Relaxed surfaces of V7S8 (C2/m)

Miller indices refer to the conventional cell with roughly a = 11.5 Å, b = 7.0 Å, c = 8.3 Å, beta = 133.5°. A slab's termination, or an adsorbate's site, needn't be the most stable one. Unless it was free, the lattice is the bulk crystal's, which may come from another functional.

A (11-1) slab (16 S and 14 V atoms, net moment 5 μB), relaxed in RPBE with the first 13 atoms held:
30
Lattice="6.8687 0 0 1.6759 6.5543 0 0 0 24.188" pbc="T T F"
S 1.708 4.259 9.909
S 5.137 4.432 10.023
V 3.604 2.603 10.09
V 6.687 2.644 10.271
S 5.159 0.752 10.447
S 1.709 0.897 10.52
V 3.338 5.144 11.525
S 3.425 2.9 12.663
S 6.846 2.92 12.69
V 5.233 1.133 12.832
V 1.553 1.106 13.079
S 1.62 5.911 13.086
S 5.072 5.984 13.169
S 6.852 5.542 7.264
S 3.434 5.584 7.271
S 3.416 2.149 7.677
V 1.728 3.863 7.687
S 6.817 2.193 7.793
V 5.064 3.834 7.835
V 5.159 6.535 8.767
V 1.734 6.514 8.852
V 1.636 3.797 14.291
V 5.181 3.762 14.326
S 5.082 1.473 15.317
V 1.886 6.405 15.306
V 4.875 6.368 15.44
S 1.739 1.661 15.496
S 3.357 4.599 15.924
S 6.82 4.899 15.953
V 6.735 2.646 16.341

A (11-1) slab (16 S and 14 V atoms, net moment 4.5 μB), relaxed in RPBE with the first 16 atoms held:
30
Lattice="6.8687 0 0 1.6759 6.5543 0 0 0 24.188" pbc="T T F"
V 6.735 2.646 6.597
S 3.357 4.599 7.014
S 6.82 4.899 6.984
S 1.739 1.661 7.442
V 4.875 6.368 7.498
S 5.082 1.473 7.621
V 1.886 6.405 7.632
V 1.636 3.797 8.647
V 5.181 3.762 8.612
S 5.072 5.984 9.769
V 1.553 1.106 9.859
S 1.62 5.911 9.852
V 5.233 1.133 10.106
S 6.846 2.92 10.248
S 3.425 2.9 10.275
V 3.338 5.144 11.413
S 1.703 0.898 12.443
S 5.127 0.796 12.514
V 6.705 2.649 12.744
S 1.669 4.273 12.847
S 5.173 4.445 12.795
V 3.581 2.645 12.894
V 1.71 6.494 14.044
V 5.121 6.52 14.135
V 5.058 3.789 14.977
S 6.789 2.147 15.138
V 1.656 3.81 15.057
S 3.376 2.145 15.243
S 3.402 5.488 15.586
S 6.832 5.479 15.597

A (11-1) slab with N added as an adsorbate (1 N, 16 S and 14 V atoms, net moment 2.2 μB), relaxed in RPBE with the first 21 atoms held:
31
Lattice="1.6759 6.5543 0 -6.8687 0 0 0 0 24.188" pbc="T T F"
S -0.017 5.542 6.014
S -3.435 5.584 6.021
S -3.453 2.149 6.427
V -5.141 3.863 6.437
S -0.052 2.193 6.543
V -1.805 3.834 6.585
V -1.71 6.535 7.517
V -5.134 6.514 7.602
S -5.161 4.259 8.659
V -3.264 2.603 8.84
S -1.732 4.432 8.773
V -0.182 2.644 9.021
S -1.71 0.752 9.197
S -5.159 0.897 9.27
V -3.53 5.144 10.275
S -3.443 2.9 11.413
S -0.023 2.92 11.44
V -1.636 1.133 11.582
V -5.315 1.106 11.829
S -5.249 5.911 11.836
S -1.796 5.984 11.919
V -1.743 3.784 13.036
V -5.189 3.769 13.058
S -1.752 1.452 14.109
V -4.978 6.343 14.094
S -5.101 1.592 14.22
V -1.907 6.331 14.241
S -3.478 4.568 14.682
S -0.024 4.751 14.66
V -0.081 2.493 15.328
N -0.107 2.121 16.85
